Relaxed point defects in CdZn2Sn3N6 (I-4)

Each is one defect in a periodic cell, named by the atoms that it adds and removes. Nearby atoms may have rearranged, and its site needn't be the most stable one. Unless it was free, the lattice is the bulk crystal's, which may come from another functional.

Cd in place of one Sn atom (Cd9N48Sn23Zn16, charge -2), relaxed in r2SCAN+rVV10:
96
Lattice="0 9.6645 0 9.6645 4.8322 0 2.4161 -2.4161 -14.4297" pbc="T T T"
Zn 2.416 2.416 -14.412
N 3.618 -1.207 -13.26
N 8.453 3.633 -13.265
N 6.046 6.032 -13.266
N 10.882 10.87 -13.261
N 6.04 1.176 -13.233
N 3.603 3.645 -13.241
N 10.894 6.016 -13.241
N 8.458 8.485 -13.236
Zn 2.419 -0.009 -12.108
Sn 4.827 2.42 -12.111
Sn 9.666 2.424 -12.115
Zn 2.41 4.831 -12.108
Zn 7.245 4.828 -12.124
Sn 4.834 7.237 -12.113
Sn 9.667 7.238 -12.112
Zn 7.247 9.661 -12.097
N 3.556 1.263 -10.951
N 6.11 3.568 -10.957
N 3.549 6.099 -10.953
N 8.382 6.093 -10.957
N 6.109 8.386 -10.951
N 10.934 8.397 -10.951
N 8.392 10.937 -10.956
N 10.947 3.561 -10.949
Sn 2.414 2.416 -9.679
Sn 7.251 2.42 -9.68
Sn 2.418 7.246 -9.667
Sn 7.25 7.243 -9.671
Cd 4.839 4.839 -9.641
Cd 9.666 4.832 -9.641
Cd 4.83 9.656 -9.641
Cd 9.663 9.667 -9.639
N 6.126 1.29 -8.383
N 3.544 3.543 -8.382
N 8.38 3.536 -8.37
N 6.118 6.135 -8.356
N 10.951 6.131 -8.37
N 3.549 8.361 -8.357
N 8.378 8.368 -8.364
N 10.951 10.96 -8.36
Sn 2.418 0.002 -7.211
Zn 4.836 2.418 -7.247
Sn 2.424 4.831 -7.212
Sn 7.251 4.832 -7.209
Zn 4.834 7.25 -7.194
Zn 9.666 7.249 -7.222
Sn 7.245 9.667 -7.212
Zn 9.666 12.087 -7.22
N 3.723 1.161 -6.118
N 1.118 3.699 -6.083
N 5.947 3.673 -6.116
N 3.726 5.947 -6.074
N 8.56 5.969 -6.089
N 1.111 8.53 -6.088
N 5.944 8.552 -6.075
N 8.553 10.799 -6.084
Cd 2.418 2.402 -4.794
Cd 7.254 2.432 -4.796
Sn 4.867 4.82 -4.754
Sn 9.668 4.834 -4.765
Cd 7.222 7.248 -4.774
Cd 2.451 7.251 -4.772
Sn 4.805 9.681 -4.756
Sn 9.668 9.666 -4.766
N 6.1 5.851 -3.554
N 3.573 8.651 -3.554
N 1.116 1.166 -3.479
N 3.676 3.681 -3.491
N 8.556 3.669 -3.481
N 1.167 5.948 -3.487
N 8.505 8.553 -3.489
N 5.994 10.82 -3.493
Cd 4.836 7.251 -2.35
Sn 4.835 2.417 -2.335
Zn 2.43 4.823 -2.306
Zn 7.253 4.815 -2.336
Sn 9.624 7.256 -2.33
Zn 2.418 9.683 -2.333
Zn 7.244 9.68 -2.31
Sn 9.709 12.077 -2.33
N 1.182 3.617 -1.158
N 6.054 3.613 -1.154
N 8.439 6.027 -1.153
N 1.229 8.471 -1.151
N 3.614 10.887 -1.156
N 8.487 10.883 -1.159
N 3.554 5.912 -1.092
N 6.117 8.592 -1.095
Zn 0.001 0.002 -0.011
Sn 2.407 2.425 -0.002
Zn 4.825 4.834 -0.015
Sn 2.448 7.215 -0.026
Sn 7.217 7.281 -0.029
Zn 4.845 9.667 -0.015
Sn 7.259 12.071 -0.001

Cd in place of one Sn atom (Cd9N48Sn23Zn16, charge -1, atomic moments summing to 0.8 μB), relaxed in r2SCAN+rVV10:
96
Lattice="0 9.6645 0 9.6645 4.8322 0 2.4161 -2.4161 -14.4297" pbc="T T T"
Zn 2.416 2.416 -14.412
Sn 9.679 9.655 -14.428
N 3.62 -1.207 -13.26
N 3.62 3.643 -13.256
N 8.453 3.632 -13.268
N 6.055 6.033 -13.271
N 10.885 10.87 -13.261
N 6.043 1.189 -13.245
N 10.894 6.019 -13.245
N 8.456 8.482 -13.243
Zn 2.419 -0.008 -12.107
Sn 4.83 2.421 -12.102
Sn 9.667 2.423 -12.111
Zn 2.417 4.832 -12.112
Zn 7.249 4.828 -12.12
Sn 4.837 7.237 -12.112
Sn 9.667 7.24 -12.112
Zn 7.249 9.663 -12.103
N 3.555 1.264 -10.951
N 6.113 3.57 -10.954
N 10.948 3.563 -10.951
N 3.553 6.096 -10.957
N 8.383 6.096 -10.957
N 6.11 8.393 -10.957
N 10.943 8.398 -10.959
N 8.39 10.935 -10.957
Sn 2.412 2.417 -9.676
Sn 7.253 2.418 -9.677
Sn 2.419 7.245 -9.671
Sn 7.249 7.248 -9.674
Cd 4.838 4.839 -9.638
Cd 9.666 4.833 -9.643
Cd 4.831 9.656 -9.641
Cd 9.665 9.664 -9.643
N 6.125 1.291 -8.378
N 3.545 3.541 -8.377
N 8.381 3.539 -8.367
N 6.117 6.139 -8.357
N 10.943 6.134 -8.363
N 3.547 8.362 -8.358
N 8.381 8.366 -8.363
N 10.948 10.962 -8.363
Sn 2.418 0.004 -7.213
Zn 4.836 2.417 -7.244
Sn 2.419 4.831 -7.216
Sn 7.247 4.833 -7.216
Zn 4.832 7.252 -7.199
Zn 9.661 7.25 -7.214
Sn 7.246 9.665 -7.214
Zn 9.666 12.085 -7.223
N 3.722 1.159 -6.111
N 1.116 3.699 -6.079
N 5.95 3.677 -6.108
N 3.721 5.952 -6.074
N 8.542 5.972 -6.068
N 1.111 8.534 -6.085
N 5.944 8.547 -6.067
N 8.552 10.799 -6.083
Cd 2.415 2.403 -4.798
Cd 7.255 2.425 -4.799
Sn 4.845 4.807 -4.766
Sn 9.672 4.834 -4.76
Cd 2.44 7.248 -4.779
Cd 7.221 7.258 -4.77
Sn 4.807 9.684 -4.755
Sn 9.665 9.666 -4.766
N 1.12 1.166 -3.477
N 3.676 3.681 -3.485
N 8.55 3.671 -3.481
N 6.091 5.838 -3.54
N 1.164 5.949 -3.484
N 8.5 8.55 -3.483
N 3.573 8.64 -3.546
N 5.994 10.818 -3.488
Cd 4.845 7.26 -2.359
Sn 4.836 2.414 -2.331
Zn 2.419 4.814 -2.315
Zn 7.266 4.801 -2.326
Sn 9.629 7.257 -2.329
Zn 2.412 9.687 -2.333
Zn 7.247 9.685 -2.308
Sn 9.703 12.075 -2.329
N 1.187 3.621 -1.158
N 6.055 3.615 -1.155
N 8.443 6.027 -1.155
N 1.227 8.472 -1.157
N 3.613 10.882 -1.158
N 8.484 10.881 -1.159
N 3.561 5.907 -1.11
N 6.114 8.58 -1.105
Zn 0.002 0.002 -0.006
Sn 2.407 2.421 0
Zn 4.834 4.83 -0.012
Sn 2.449 7.235 -0.029
Sn 7.225 7.276 -0.025
Zn 4.844 9.67 -0.018

Zn in place of one N atom (Cd8N47Sn24Zn17, charge +1), loosely relaxed in r2SCAN+rVV10:
96
Lattice="0 9.6645 0 9.6645 4.8322 0 2.4161 -2.4161 -14.4297" pbc="T T T"
N 3.437 -1.172 -13.386
N 6.002 1.227 -13.301
N 3.605 3.608 -13.261
N 8.462 3.628 -13.259
N 6.007 6.005 -13.292
N 10.887 6.032 -13.276
N 10.859 10.849 -13.267
N 8.462 8.439 -13.204
Zn 7.413 10.021 -12.289
Sn 4.598 7.317 -12.154
Zn 2.408 0.016 -12.095
Sn 4.815 2.417 -12.077
Sn 9.72 2.458 -12.09
Zn 2.403 4.813 -12.117
Zn 7.219 4.754 -12.112
Zn 7.02 7.516 -12.12
Sn 9.803 7.243 -12.043
N 3.459 6.095 -10.953
N 8.24 6.287 -10.98
N 3.637 1.173 -10.914
N 6.107 3.551 -10.936
N 10.921 3.638 -10.913
N 11.032 8.379 -10.893
N 8.442 10.963 -10.927
Cd 4.996 9.526 -9.652
Sn 2.505 2.368 -9.62
Sn 7.256 2.424 -9.638
Cd 4.849 4.899 -9.643
Cd 9.577 4.929 -9.637
Sn 2.368 7.264 -9.634
Cd 9.672 9.621 -9.6
Sn 7.122 7.495 -9.437
N 3.599 3.547 -8.354
N 8.407 3.546 -8.364
N 10.965 6.112 -8.362
N 3.578 8.357 -8.381
N 6.139 1.286 -8.347
N 6.133 6.102 -8.29
N 10.934 10.956 -8.337
N 8.5 8.379 -8.187
Sn 2.438 -0.021 -7.217
Zn 4.85 2.406 -7.203
Sn 2.429 4.825 -7.213
Sn 7.267 4.806 -7.179
Zn 4.833 7.237 -7.182
Zn 9.678 12.09 -7.193
Zn 9.732 7.213 -7.141
Sn 7.291 9.701 -7.149
N 3.723 1.123 -6.076
N 5.963 3.667 -6.055
N 3.712 5.964 -6.065
N 1.143 8.526 -6.064
N 5.961 8.54 -6.064
N 1.17 3.695 -6.037
N 8.572 5.937 -6.046
N 8.576 10.84 -6.02
Cd 2.432 2.385 -4.776
Sn 4.831 4.815 -4.78
Cd 2.419 7.234 -4.782
Cd 7.261 7.24 -4.808
Sn 4.832 9.656 -4.76
Sn 9.694 9.66 -4.759
Cd 7.245 12.076 -4.75
Sn 9.68 4.805 -4.744
N 1.152 1.119 -3.462
N 3.685 3.695 -3.482
N 8.515 3.692 -3.452
N 5.987 5.95 -3.506
N 1.161 5.957 -3.459
N 3.676 8.53 -3.469
N 8.52 8.53 -3.493
N 5.971 10.786 -3.458
Zn 7.228 4.829 -2.351
Sn 4.83 7.217 -2.376
Zn 7.257 9.651 -2.358
Sn 4.819 2.418 -2.345
Zn 2.419 4.81 -2.341
Sn 9.654 7.242 -2.349
Zn 2.391 9.638 -2.332
Sn 9.657 12.055 -2.339
N 1.205 3.628 -1.184
N 6.028 3.62 -1.157
N 3.628 6.01 -1.193
N 8.406 6.039 -1.205
N 1.2 8.431 -1.164
N 6.054 8.435 -1.207
N 8.433 10.843 -1.157
N 3.589 10.876 -1.182
Zn 4.768 9.587 -0.23
Zn 9.595 4.799 -0.094
Sn 2.371 2.399 -0.013
Zn 0.01 4.82 -0.029
Zn 4.836 4.863 -0.041
Sn 2.405 7.198 -0.03
Sn 7.246 7.249 -0.014
Sn 7.246 12.078 -0.026

Zn in place of one N atom (Cd8N47Sn24Zn17, charge +3), relaxed in r2SCAN+rVV10:
96
Lattice="0 9.6645 0 9.6645 4.8322 0 2.4161 -2.4161 -14.4297" pbc="T T T"
Sn 4.826 -0.066 -14.376
N 6.037 1.188 -13.26
N 3.638 3.631 -13.278
N 8.409 3.646 -13.304
N 6.143 6.002 -13.324
N 10.833 6.089 -13.284
N 8.452 8.507 -13.283
N 10.888 10.94 -13.265
Zn 2.607 7.47 -12.507
Sn 4.854 2.431 -12.102
Sn 9.505 2.415 -12.111
Zn 2.438 4.729 -12.111
Zn 7.275 4.826 -12.088
Sn 5.135 7.281 -12.115
Sn 9.627 7.31 -12.09
Zn 7.276 9.705 -12.11
Zn 2.198 0.342 -11.905
N 11.036 3.504 -11.09
N 3.567 6.232 -11.077
N 6.119 3.588 -10.957
N 8.405 6.098 -10.952
N 3.571 1.305 -10.924
N 6.229 8.447 -10.89
N 10.949 8.418 -10.947
N 8.361 10.934 -10.906
Cd 4.848 4.873 -9.657
Cd 4.855 0.014 -9.615
Sn 7.223 2.441 -9.628
Sn 2.425 2.466 -9.623
Cd 9.684 4.836 -9.627
Sn 7.321 7.243 -9.599
Sn 2.459 7.261 -9.588
Cd 9.676 9.684 -9.603
N 3.581 3.59 -8.372
N 8.411 3.551 -8.373
N 6.12 6.137 -8.361
N 10.968 6.12 -8.373
N 10.961 10.98 -8.351
N 6.115 1.312 -8.338
N 3.585 8.394 -8.337
N 8.425 8.384 -8.32
Sn 2.431 0.016 -7.184
Zn 4.839 2.436 -7.199
Sn 2.438 4.85 -7.193
Sn 7.259 4.836 -7.204
Zn 9.69 7.238 -7.193
Zn 4.867 7.26 -7.182
Sn 7.261 9.683 -7.198
Zn 9.67 12.102 -7.192
N 3.729 1.155 -6.069
N 1.148 3.689 -6.089
N 5.963 3.704 -6.071
N 3.734 5.983 -6.069
N 8.559 5.968 -6.07
N 1.133 8.535 -6.063
N 5.971 8.546 -6.063
N 8.563 10.819 -6.069
Cd 2.426 2.416 -4.785
Sn 4.833 4.83 -4.768
Sn 9.671 4.834 -4.762
Cd 2.431 7.25 -4.79
Cd 7.259 7.25 -4.794
Sn 4.845 9.677 -4.767
Sn 9.683 9.652 -4.802
Cd 7.248 12.084 -4.789
N 1.153 1.136 -3.471
N 3.684 3.699 -3.471
N 8.53 3.693 -3.462
N 1.195 5.905 -3.494
N 5.983 5.969 -3.492
N 3.693 8.539 -3.487
N 8.529 8.552 -3.496
N 5.983 10.809 -3.465
Zn 7.203 4.818 -2.383
Sn 4.834 7.25 -2.358
Sn 9.682 7.282 -2.371
Zn 2.435 9.669 -2.37
Zn 7.258 9.666 -2.364
Sn 9.682 12.005 -2.41
Sn 4.82 2.417 -2.337
Zn 2.441 4.805 -2.311
N 6.047 3.633 -1.165
N 3.618 6.037 -1.18
N 8.411 6.09 -1.226
N 1.229 8.419 -1.228
N 6.065 8.467 -1.205
N 3.608 10.849 -1.156
N 8.473 10.857 -1.177
N 1.219 3.583 -1.106
Zn 9.449 4.651 -0.496
Zn 4.887 9.672 -0.08
Zn 0.012 4.842 -0.019
Zn 4.801 4.822 -0.049
Sn 2.43 7.245 -0.022
Sn 7.225 7.269 -0.019
Sn 7.259 12.068 -0.049

Zn in place of one N atom (Cd8N47Sn24Zn17, charge -1), loosely relaxed in r2SCAN+rVV10:
96
Lattice="0 9.6645 0 9.6645 4.8322 0 2.4161 -2.4161 -14.4297" pbc="T T T"
Zn 7.248 2.419 -14.416
Sn 9.637 4.828 -14.419
N 3.624 -1.213 -13.273
N 6.031 1.198 -13.271
N 3.595 3.629 -13.316
N 6.072 5.994 -13.314
N 10.868 6.03 -13.276
N 8.469 8.446 -13.301
N 10.885 10.866 -13.28
N 8.465 3.607 -13.244
Sn 4.814 2.453 -12.151
Sn 4.848 7.19 -12.16
Zn 7.299 9.668 -12.174
Zn 2.399 -0.013 -12.132
Sn 9.713 2.413 -12.074
Zn 2.4 4.813 -12.135
Zn 7.265 4.822 -12.12
Sn 9.665 7.247 -12.103
N 6.208 8.316 -11.08
N 3.507 1.31 -11.003
N 6.117 3.556 -10.995
N 3.578 6.021 -11.042
N 8.412 6.066 -10.962
N 10.935 8.411 -10.962
N 8.395 10.912 -10.971
N 11.024 3.54 -10.935
Cd 4.976 0.077 -10.006
Sn 2.382 2.426 -9.659
Sn 7.245 2.407 -9.709
Cd 4.831 4.8 -9.673
Cd 9.718 4.803 -9.654
Sn 7.28 7.226 -9.687
Sn 2.65 7.305 -9.672
Cd 9.722 9.727 -9.619
N 6.026 1.295 -8.414
N 8.456 3.437 -8.408
N 3.549 3.528 -8.368
N 6.276 5.946 -8.412
N 1.404 6.204 -8.375
N 8.357 8.41 -8.39
N 10.826 6.241 -8.346
Zn 4.255 8.613 -7.908
Sn 7.207 9.691 -7.271
Zn 4.789 2.42 -7.189
Sn 7.386 4.69 -7.203
Sn 2.411 4.813 -7.225
Zn 9.588 7.32 -7.187
Zn 9.731 12.054 -7.224
Sn 2.265 0.157 -7.105
Zn 5.212 6.681 -6.977
N 5.725 8.552 -6.263
N 1.081 3.739 -6.068
N 5.969 3.679 -6.075
N 8.509 10.799 -6.11
N 3.717 5.891 -6.013
N 8.5 5.995 -6.043
N 10.656 13.41 -5.996
N 3.633 1.319 -5.928
Cd 2.383 7.272 -4.836
Cd 7.171 7.304 -4.823
Sn 4.737 9.713 -4.76
Sn 9.62 9.692 -4.767
Cd 7.238 12.043 -4.77
Cd 2.308 2.511 -4.677
Sn 4.853 4.748 -4.699
Sn 9.578 4.864 -4.678
N 1.135 5.976 -3.491
N 5.977 5.983 -3.488
N 3.635 8.529 -3.479
N 8.46 8.534 -3.506
N 5.958 10.772 -3.473
N 1.096 1.145 -3.418
N 3.672 3.707 -3.398
N 8.44 3.69 -3.427
Sn 4.827 2.395 -2.304
Zn 7.211 4.848 -2.29
Zn 2.39 4.854 -2.31
Sn 4.809 7.255 -2.349
Sn 9.607 7.275 -2.311
Zn 2.387 9.672 -2.316
Zn 7.22 9.66 -2.319
Sn 9.646 12.08 -2.336
N 1.192 3.636 -1.171
N 3.621 6.027 -1.173
N 6.031 8.449 -1.176
N 1.194 8.461 -1.173
N 3.602 10.851 -1.158
N 8.438 10.855 -1.182
N 6.026 3.628 -1.149
N 8.425 6.036 -1.149
Sn 2.4 2.416 -0.011
Zn 9.659 4.837 -0.008
Sn 2.408 7.243 -0.034
Zn 4.834 9.657 -0.016
Zn 9.637 9.657 -0.016
Sn 7.258 12.085 -0.012

Zn in place of one Sn atom (Cd8N48Sn23Zn17, charge -1, atomic moments summing to 0.8 μB), loosely relaxed in r2SCAN+rVV10:
96
Lattice="0 9.6645 0 9.6645 4.8322 0 2.4161 -2.4161 -14.4297" pbc="T T T"
N 3.622 -1.201 -13.266
N 6.053 1.206 -13.271
N 3.642 3.646 -13.293
N 8.452 3.634 -13.273
N 6.055 6.028 -13.275
N 10.873 6.019 -13.283
N 8.447 8.462 -13.268
N 10.883 10.864 -13.267
Zn 2.405 -0.001 -12.126
Sn 4.835 2.426 -12.116
Sn 9.664 2.423 -12.118
Zn 2.431 4.826 -12.13
Zn 7.249 4.827 -12.12
Sn 4.838 7.236 -12.12
Sn 9.666 7.236 -12.122
Zn 7.248 9.662 -12.119
N 3.551 1.269 -10.966
N 6.113 3.566 -10.952
N 10.945 3.565 -10.956
N 3.556 6.093 -10.961
N 8.386 6.096 -10.957
N 6.109 8.396 -10.962
N 10.95 8.393 -10.969
N 8.387 10.932 -10.96
Sn 2.417 2.416 -9.672
Sn 7.252 2.415 -9.67
Sn 2.42 7.246 -9.676
Sn 7.249 7.251 -9.677
Cd 4.832 0.003 -9.646
Cd 4.833 4.832 -9.634
Cd 9.666 4.832 -9.636
Cd 9.671 9.662 -9.647
N 6.117 1.299 -8.358
N 3.548 3.531 -8.358
N 8.378 3.539 -8.355
N 6.116 6.139 -8.361
N 10.949 6.131 -8.353
N 3.551 8.365 -8.365
N 8.381 8.368 -8.362
N 10.95 10.962 -8.363
Sn 2.426 -0.003 -7.205
Zn 4.834 2.417 -7.194
Sn 2.424 4.838 -7.207
Sn 7.241 4.839 -7.207
Zn 4.833 7.253 -7.199
Zn 9.66 7.252 -7.205
Sn 7.241 9.66 -7.205
Zn 9.669 12.083 -7.21
N 3.734 1.118 -6.068
N 1.118 3.702 -6.072
N 5.938 3.717 -6.067
N 3.714 5.97 -6.064
N 8.534 5.977 -6.053
N 1.125 8.527 -6.066
N 5.953 8.528 -6.056
N 8.547 10.798 -6.075
Cd 2.429 2.408 -4.798
Cd 7.242 2.424 -4.797
Sn 9.671 4.833 -4.757
Sn 9.663 9.666 -4.759
Sn 4.841 4.868 -4.721
Cd 7.213 7.245 -4.731
Cd 2.455 7.261 -4.734
Sn 4.814 9.626 -4.709
N 1.152 1.143 -3.478
N 3.676 3.69 -3.483
N 8.516 3.698 -3.479
N 1.147 5.962 -3.476
N 8.512 8.537 -3.471
N 5.992 10.811 -3.486
N 5.972 5.972 -3.427
N 3.692 8.513 -3.431
Sn 4.834 2.415 -2.338
Zn 2.447 4.854 -2.314
Zn 7.223 4.85 -2.338
Sn 9.661 7.247 -2.329
Zn 4.844 7.261 -2.334
Zn 2.448 9.642 -2.347
Zn 7.211 9.644 -2.307
Sn 9.669 12.083 -2.33
N 1.214 3.633 -1.169
N 6.049 3.623 -1.164
N 3.658 6.016 -1.213
N 8.452 6.029 -1.165
N 1.217 8.469 -1.168
N 6.015 8.468 -1.203
N 3.619 10.871 -1.167
N 8.454 10.866 -1.172
Sn 2.478 7.24 -0.073
Sn 7.199 7.268 -0.064
Zn 4.846 9.633 -0.052
Zn 0.002 0.002 -0.014
Sn 2.419 2.418 -0.009
Zn 0.001 4.835 -0.007
Zn 4.831 4.866 -0.049
Sn 7.251 12.075 -0.007

Sn in place of one N atom (Cd8N47Sn25Zn16, charge +1), loosely relaxed in r2SCAN+rVV10:
96
Lattice="0 9.6645 0 9.6645 4.8322 0 2.4161 -2.4161 -14.4297" pbc="T T T"
Sn 4.81 4.803 -14.421
N 3.532 -1.241 -13.321
N 5.95 1.287 -13.335
N 3.533 3.607 -13.304
N 5.991 6.017 -13.259
N 10.881 5.99 -13.254
N 8.51 8.369 -13.296
N 10.93 10.811 -13.304
N 8.598 3.659 -13.175
Zn 7.274 2.484 -12.413
Zn 2.439 -0.035 -12.111
Sn 4.594 2.389 -12.073
Sn 9.955 2.445 -12.073
Zn 2.387 4.777 -12.087
Zn 7.219 5.037 -12.045
Sn 9.689 7.163 -12.042
Sn 4.808 7.308 -12.033
Sn 7.088 9.329 -11.977
N 6.121 3.434 -11.015
N 3.501 6.021 -10.975
N 8.425 11.032 -11.042
N 3.568 1.134 -10.858
N 8.314 6.17 -10.858
N 10.965 8.328 -10.922
N 11.046 3.613 -10.839
Sn 2.408 2.341 -9.598
Sn 7.251 2.369 -9.558
Cd 4.847 4.83 -9.648
Cd 9.604 4.831 -9.607
Sn 2.46 7.173 -9.611
Sn 7.079 7.361 -9.568
Cd 4.914 9.471 -9.597
Cd 9.643 9.594 -9.617
N 3.584 3.488 -8.368
N 10.937 10.892 -8.356
N 6.112 1.206 -8.337
N 8.407 3.481 -8.314
N 6.134 6.009 -8.295
N 10.941 6.057 -8.319
N 3.573 8.278 -8.299
N 8.437 8.305 -8.277
Sn 2.424 -0.07 -7.197
Zn 4.833 2.367 -7.194
Sn 2.423 4.766 -7.209
Sn 7.263 4.761 -7.15
Zn 4.857 7.145 -7.173
Zn 9.675 7.179 -7.17
Sn 7.286 9.599 -7.168
Zn 9.697 12.018 -7.184
N 3.715 1.088 -6.078
N 1.14 3.639 -6.053
N 3.709 5.89 -6.052
N 1.131 8.471 -6.053
N 5.962 8.464 -6.063
N 5.954 3.611 -6.034
N 8.565 5.9 -6.031
N 8.562 10.764 -6.048
Cd 2.426 2.357 -4.785
Sn 4.828 4.76 -4.751
Cd 2.428 7.186 -4.789
Cd 7.254 7.185 -4.785
Sn 4.838 9.615 -4.794
Sn 9.675 9.608 -4.766
Cd 7.267 12.021 -4.765
Sn 9.69 4.771 -4.743
N 1.166 1.083 -3.462
N 3.679 3.639 -3.45
N 8.525 3.649 -3.468
N 1.149 5.917 -3.487
N 5.968 5.914 -3.472
N 3.669 8.518 -3.499
N 8.509 8.487 -3.485
N 5.988 10.72 -3.489
Sn 4.823 2.312 -2.371
Zn 2.382 4.781 -2.362
Zn 7.264 4.792 -2.367
Sn 4.828 7.246 -2.386
Sn 9.657 7.2 -2.363
Zn 2.415 9.613 -2.325
Zn 7.254 9.617 -2.344
Sn 9.672 12.024 -2.347
N 6.062 3.54 -1.219
N 1.189 3.597 -1.186
N 8.433 5.994 -1.196
N 3.572 6.054 -1.238
N 1.216 8.407 -1.185
N 6.032 8.427 -1.178
N 8.437 10.824 -1.186
N 3.617 10.821 -1.147
Zn 4.76 4.754 -0.434
Zn 9.673 14.45 -0.078
Sn 2.352 2.349 -0.039
Sn 7.27 7.239 -0.045
Zn 4.801 9.578 -0.029
Zn 9.621 9.616 -0.045
Sn 7.274 12.046 -0.017

Sn in place of one N atom (Cd8N47Sn25Zn16, charge +3), loosely relaxed in r2SCAN+rVV10:
96
Lattice="0 9.6645 0 9.6645 4.8322 0 2.4161 -2.4161 -14.4297" pbc="T T T"
Sn 4.776 -0.095 -14.42
Sn 4.804 4.805 -14.392
Sn 9.639 9.607 -14.414
N 3.502 -1.266 -13.313
N 3.565 3.556 -13.287
N 10.866 5.98 -13.271
N 10.901 10.788 -13.299
N 8.534 3.621 -13.226
N 5.967 6.034 -13.224
N 8.408 8.383 -13.214
N 5.908 0.952 -12.946
Zn 7.189 2.389 -12.565
Zn 2.395 -0.061 -12.121
Sn 9.897 2.422 -12.102
Zn 2.381 4.755 -12.104
Zn 7.188 4.976 -12.068
Sn 9.7 7.154 -12.067
Sn 4.553 2.351 -11.989
Sn 4.731 7.29 -12.011
Sn 7.175 9.278 -11.719
N 6.111 3.43 -11.048
N 3.476 5.985 -10.958
N 8.373 11.039 -11.039
N 11.012 3.558 -10.867
N 8.38 6.053 -10.905
N 10.907 8.359 -10.926
N 3.413 1.16 -10.831
Cd 4.843 4.817 -9.652
Sn 2.327 2.397 -9.563
Sn 7.232 2.415 -9.581
Cd 9.671 4.764 -9.579
Sn 2.447 7.162 -9.613
Sn 7.395 7.272 -9.563
Cd 4.766 9.598 -9.576
Cd 9.675 9.681 -9.606
N 6.108 1.201 -8.383
N 3.562 3.515 -8.363
N 6.139 6.13 -8.403
N 8.365 3.512 -8.309
N 10.903 6.075 -8.286
N 3.567 8.292 -8.323
N 10.932 10.934 -8.318
N 8.484 8.377 -8.246
Sn 2.41 -0.06 -7.185
Zn 4.821 2.386 -7.203
Sn 2.424 4.801 -7.182
Sn 7.239 4.827 -7.171
Zn 4.854 7.197 -7.181
Sn 7.264 9.634 -7.152
Zn 9.66 12.044 -7.167
Zn 9.695 7.205 -7.1
N 3.712 1.105 -6.092
N 5.931 3.671 -6.077
N 3.724 5.937 -6.056
N 1.113 8.484 -6.054
N 5.96 8.479 -6.06
N 1.143 3.676 -6.027
N 8.535 5.933 -6.026
N 8.541 10.785 -6.034
Cd 2.427 2.37 -4.774
Cd 2.399 7.193 -4.776
Sn 4.824 9.633 -4.795
Cd 7.23 12.061 -4.777
Sn 4.819 4.793 -4.744
Sn 9.671 4.787 -4.743
Cd 7.243 7.213 -4.745
Sn 9.661 9.635 -4.742
N 1.154 1.096 -3.463
N 8.518 3.649 -3.473
N 1.14 5.924 -3.45
N 3.64 8.542 -3.508
N 8.512 8.504 -3.452
N 5.975 10.741 -3.494
N 3.678 3.663 -3.446
N 5.951 5.933 -3.439
Sn 4.797 2.316 -2.365
Zn 7.29 4.802 -2.384
Sn 4.802 7.296 -2.392
Zn 2.39 4.788 -2.332
Sn 9.675 7.217 -2.338
Zn 2.388 9.621 -2.317
Zn 7.233 9.634 -2.339
Sn 9.643 12.025 -2.323
N 6.077 3.519 -1.229
N 8.433 5.998 -1.19
N 3.589 6.061 -1.199
N 1.208 8.394 -1.169
N 6.008 8.453 -1.162
N 1.225 3.596 -1.14
N 3.606 10.819 -1.136
N 8.407 10.817 -1.146
Zn 5.002 4.938 -0.576
Sn 7.257 7.247 -0.066
Zn 9.659 14.435 -0.075
Zn 4.766 9.581 -0.006
Zn 9.628 9.609 -0.043
